Relaxed structures from a DFT study of one Cr atom on free-standing pristine monolayer h-BN

They can include metastable forms and reference structures, such as a clean host or a free molecule. Learned potentials proposed many of the starting structures, and made any amorphous part.

A slab (36 B, 1 Cr and 36 N atoms, net moment 4 μB), relaxed in r2SCAN+rVV10:
73
Lattice="14.9964 0 0 -7.4982 12.9873 0 0 0 14" pbc="T T F"
N 1.249 0.701 5.666
N 3.748 0.702 5.669
N 6.247 0.702 5.672
N 8.746 0.702 5.671
N 11.245 0.702 5.668
N 13.744 0.701 5.665
B -0.001 1.416 5.678
B 2.5 1.422 5.669
B 4.998 1.424 5.671
B 7.497 1.424 5.672
B 9.995 1.423 5.67
B 12.494 1.422 5.668
N -0.002 2.866 5.697
N 2.5 2.866 5.67
N 4.998 2.867 5.67
N 7.497 2.867 5.67
N 9.995 2.867 5.668
N 12.494 2.866 5.668
B -1.258 3.592 5.682
B 1.255 3.592 5.683
B 3.75 3.589 5.672
B 6.248 3.588 5.671
B 8.746 3.588 5.67
B 11.243 3.589 5.669
N -1.252 5.033 5.671
N 1.249 5.033 5.673
N 3.748 5.031 5.674
N 6.247 5.031 5.671
N 8.746 5.031 5.67
N 11.245 5.031 5.67
B -2.503 5.754 5.672
B -0.001 5.755 5.675
B 2.5 5.755 5.675
B 4.998 5.753 5.674
B 7.497 5.753 5.671
B 9.995 5.753 5.671
N -2.501 7.196 5.672
N -0.001 7.196 5.675
N 2.498 7.196 5.675
N 4.997 7.196 5.673
N 7.497 7.196 5.671
N 9.996 7.196 5.671
B -3.751 7.918 5.672
B -1.252 7.918 5.675
B 1.249 7.918 5.676
B 3.748 7.918 5.675
B 6.247 7.917 5.672
B 8.746 7.917 5.671
N -3.751 9.36 5.672
N -1.251 9.36 5.675
N 1.248 9.36 5.676
N 3.748 9.36 5.674
N 6.247 9.36 5.671
N 8.746 9.36 5.671
B -5 10.081 5.671
B -2.501 10.082 5.674
B -0.002 10.082 5.676
B 2.498 10.082 5.675
B 4.997 10.081 5.672
B 7.497 10.081 5.671
N -5 11.524 5.67
N -2.501 11.525 5.673
N -0.002 11.525 5.675
N 2.498 11.525 5.673
N 4.997 11.524 5.67
N 7.497 11.524 5.67
B -6.249 12.244 5.669
B -3.75 12.246 5.671
B -1.251 12.246 5.674
B 1.248 12.246 5.674
B 3.747 12.246 5.671
B 6.246 12.244 5.669
Cr 0.015 2.853 8.335

A slab (36 B, 1 Cr and 36 N atoms, net moment 4 μB), relaxed in r2SCAN+rVV10:
73
Lattice="14.9964 0 0 -7.4982 12.9873 0 0 0 14" pbc="T T F"
N 1.24 0.726 5.701
N 3.741 0.726 5.676
N 6.24 0.726 5.681
N 8.738 0.726 5.683
N 11.237 0.726 5.68
N 13.735 0.726 5.674
B 4.992 1.449 5.68
B 7.489 1.448 5.684
B 9.987 1.448 5.683
B 12.485 1.449 5.679
B -0.017 1.452 5.687
B 2.497 1.452 5.687
N -0.01 2.893 5.674
N 2.491 2.893 5.675
N 4.99 2.891 5.681
N 7.489 2.891 5.685
N 9.988 2.891 5.684
N 12.487 2.891 5.68
B -1.261 3.614 5.679
B 1.24 3.615 5.677
B 3.742 3.614 5.679
B 6.24 3.613 5.684
B 8.738 3.613 5.686
B 11.237 3.613 5.684
N -1.26 5.056 5.68
N 1.24 5.056 5.678
N 3.74 5.056 5.68
N 6.239 5.056 5.684
N 8.738 5.055 5.686
N 11.238 5.056 5.684
B -2.51 5.777 5.683
B -0.01 5.778 5.68
B 2.49 5.778 5.68
B 4.99 5.777 5.683
B 7.489 5.777 5.686
B 9.988 5.777 5.686
N -2.509 7.22 5.683
N -0.01 7.22 5.682
N 2.49 7.22 5.681
N 4.989 7.22 5.682
N 7.489 7.22 5.684
N 9.988 7.22 5.685
B -3.759 7.941 5.684
B -1.259 7.941 5.683
B 1.24 7.942 5.682
B 3.74 7.941 5.682
B 6.239 7.941 5.683
B 8.738 7.941 5.684
N -3.758 9.384 5.681
N -1.259 9.384 5.682
N 1.24 9.385 5.683
N 3.74 9.384 5.681
N 6.239 9.384 5.679
N 8.738 9.384 5.681
B -5.008 10.103 5.68
B -2.509 10.105 5.681
B -0.009 10.106 5.683
B 2.49 10.106 5.682
B 4.989 10.105 5.68
B 7.488 10.103 5.679
N -5.007 11.548 5.676
N -2.509 11.549 5.679
N -0.009 11.549 5.682
N 2.49 11.549 5.682
N 4.989 11.549 5.677
N 7.488 11.548 5.675
B -6.258 12.262 5.687
B -3.757 12.269 5.678
B -1.259 12.271 5.681
B 1.24 12.271 5.683
B 3.739 12.271 5.68
B 6.237 12.269 5.677
Cr 1.216 0.741 8.326

A slab (36 B and 36 N atoms), relaxed in r2SCAN+rVV10:
72
Lattice="14.9964 0 0 -7.4982 12.9873 0 0 0 14" pbc="T T F"
N 1.232 0.712 7.034
N 3.731 0.712 7.022
N 6.23 0.712 6.994
N 8.73 0.712 6.98
N 11.229 0.712 6.994
N 13.729 0.712 7.021
B -0.018 1.433 7.028
B 2.481 1.433 7.028
B 4.981 1.433 7.006
B 7.48 1.433 6.982
B 9.979 1.433 6.982
B 12.479 1.433 7.005
N -0.018 2.876 7.021
N 2.481 2.876 7.022
N 4.981 2.876 6.999
N 7.48 2.876 6.976
N 9.979 2.876 6.975
N 12.479 2.876 6.998
B -1.268 3.598 7.005
B 1.232 3.598 7.017
B 3.731 3.598 7.006
B 6.23 3.598 6.983
B 8.73 3.598 6.97
B 11.229 3.598 6.982
N -1.268 5.041 6.994
N 1.232 5.041 7.003
N 3.731 5.041 6.994
N 6.23 5.041 6.976
N 8.73 5.041 6.966
N 11.229 5.041 6.975
B -2.518 5.762 6.982
B -0.018 5.762 6.993
B 2.481 5.762 6.994
B 4.981 5.762 6.983
B 7.48 5.762 6.971
B 9.979 5.762 6.97
N -2.518 7.205 6.979
N -0.018 7.205 6.983
N 2.481 7.205 6.984
N 4.981 7.205 6.98
N 7.48 7.205 6.976
N 9.979 7.205 6.975
B -3.767 7.927 6.982
B -1.268 7.927 6.982
B 1.232 7.927 6.982
B 3.731 7.927 6.982
B 6.23 7.927 6.983
B 8.73 7.927 6.983
N -3.767 9.37 6.994
N -1.268 9.37 6.983
N 1.232 9.37 6.978
N 3.731 9.37 6.984
N 6.23 9.37 6.995
N 8.73 9.37 6.999
B -5.017 10.091 7.006
B -2.518 10.091 6.994
B -0.018 10.091 6.982
B 2.481 10.091 6.982
B 4.981 10.091 6.994
B 7.48 10.091 7.006
N -5.017 11.534 7.022
N -2.518 11.534 7.003
N -0.018 11.534 6.984
N 2.481 11.534 6.984
N 4.981 11.534 7.003
N 7.48 11.534 7.022
B -6.267 12.256 7.028
B -3.767 12.256 7.017
B -1.268 12.256 6.994
B 1.232 12.256 6.982
B 3.731 12.256 6.994
B 6.23 12.256 7.017
